Relaxed point defects in CuGe2P3 (Cc)

Each is one defect in a periodic cell, named by the atoms that it adds and removes. Nearby atoms may have rearranged, and its site needn't be the most stable one. Unless it was free, the lattice is the bulk crystal's, which may come from another functional.

One interstitial H atom (Cu8Ge16HP24, charge +1), loosely relaxed in r2SCAN:
49
Lattice="-5.434 -5.6741 6.1742 5.434 -5.6741 -6.1742 7.6369 -5.6741 6.1998" pbc="T T T"
Cu 4.309 -6.634 -3.078
P 3.286 -8.478 -2.349
P 6.427 -6.623 -2.318
P 3.278 -4.821 -2.253
Cu 6.486 -10.402 0.007
Ge 3.197 -8.47 0.022
Ge 9.716 -8.49 0.042
Ge 0.066 -6.623 0.03
Ge 6.58 -6.632 0.037
Cu 3.194 -4.724 -0.009
Cu -0.036 -10.447 0.484
P 5.446 -8.576 0.745
P 5.313 -4.746 0.726
P 2.142 -10.418 0.805
P 8.598 -10.422 0.771
P 2.206 -6.554 0.838
P 2.177 -2.894 0.752
Ge 8.696 -14.133 3.058
Cu 5.413 -12.304 3.092
Ge 8.778 -10.414 3.126
Ge -1.163 -8.564 3.144
Ge 5.383 -8.573 3.118
Cu 2.135 -6.64 3.086
Ge -1.014 -4.755 3.113
Ge 5.402 -4.733 3.061
Ge 2.099 -2.888 3.123
Ge 2.251 -10.419 3.161
P 4.358 -14.121 3.841
P 1.096 -8.468 3.838
P 4.253 -6.639 3.841
P 7.522 -12.28 3.867
P 4.399 -10.488 3.949
P 7.63 -8.484 3.851
P -2.264 -6.618 3.865
P 1.126 -4.821 3.931
H 7.436 -15.738 4.983
Cu 4.325 -10.403 6.197
Ge 1.017 -8.48 6.205
Ge 7.567 -8.52 6.216
Ge -2.101 -6.637 6.217
Ge 4.413 -6.611 6.189
P 3.288 -8.556 6.887
P 6.529 -14.213 6.97
P 3.299 -12.229 7.015
P 6.438 -10.438 6.959
P 0.043 -6.555 7.018
P 6.531 -6.643 7.04
Cu 3.267 -12.349 9.277
P 2.214 -10.471 9.817

One interstitial H atom (Cu8Ge16HP24, charge -1), loosely relaxed in r2SCAN:
49
Lattice="-5.434 -5.6741 6.1742 5.434 -5.6741 -6.1742 7.6369 -5.6741 6.1998" pbc="T T T"
Cu 4.318 -6.626 -3.102
P 3.278 -8.458 -2.337
P 6.436 -6.627 -2.328
P 3.309 -4.795 -2.281
Cu -0.001 -10.39 0.03
Cu 6.543 -10.345 -0.028
Ge 3.213 -8.47 0.036
Ge 6.675 -6.636 0.019
Cu 3.259 -4.748 -0.035
Ge 0.072 -6.632 0.067
P 5.465 -8.547 0.744
P 5.403 -4.796 0.724
P 2.172 -2.902 0.679
P 2.113 -10.418 0.779
P 8.646 -10.367 0.791
P 2.229 -6.539 0.836
Cu 5.503 -12.187 3.036
Ge 2.064 -2.88 3.049
Ge 2.265 -10.422 3.137
Ge 8.787 -10.403 3.127
Ge -1.109 -8.536 3.129
Ge 5.377 -8.542 3.121
Cu 2.16 -6.626 3.086
Ge 5.561 -4.788 3.094
Ge -1.023 -4.732 3.118
P 4.384 -14.128 3.293
P 7.631 -8.459 3.824
P 7.557 -12.276 3.902
P 1.146 -8.465 3.865
P -2.26 -6.61 3.857
P 4.273 -6.604 3.879
P 1.13 -4.796 3.901
P 4.412 -10.473 3.953
Ge 4.396 -14.175 6.036
Cu 4.337 -10.409 6.209
Ge 1.068 -8.484 6.221
Ge 7.555 -8.464 6.182
Ge -2.074 -6.616 6.209
Ge 4.418 -6.593 6.248
P 0.109 -6.498 6.945
P 6.59 -14.234 6.995
P 3.368 -12.287 7.017
P 6.459 -10.407 6.961
P 3.31 -8.569 6.952
P 6.579 -6.546 7.022
H -1.202 -8.611 8.038
Cu 3.254 -12.301 9.276
Ge 3.219 -8.55 9.325
P 2.244 -10.483 10.144
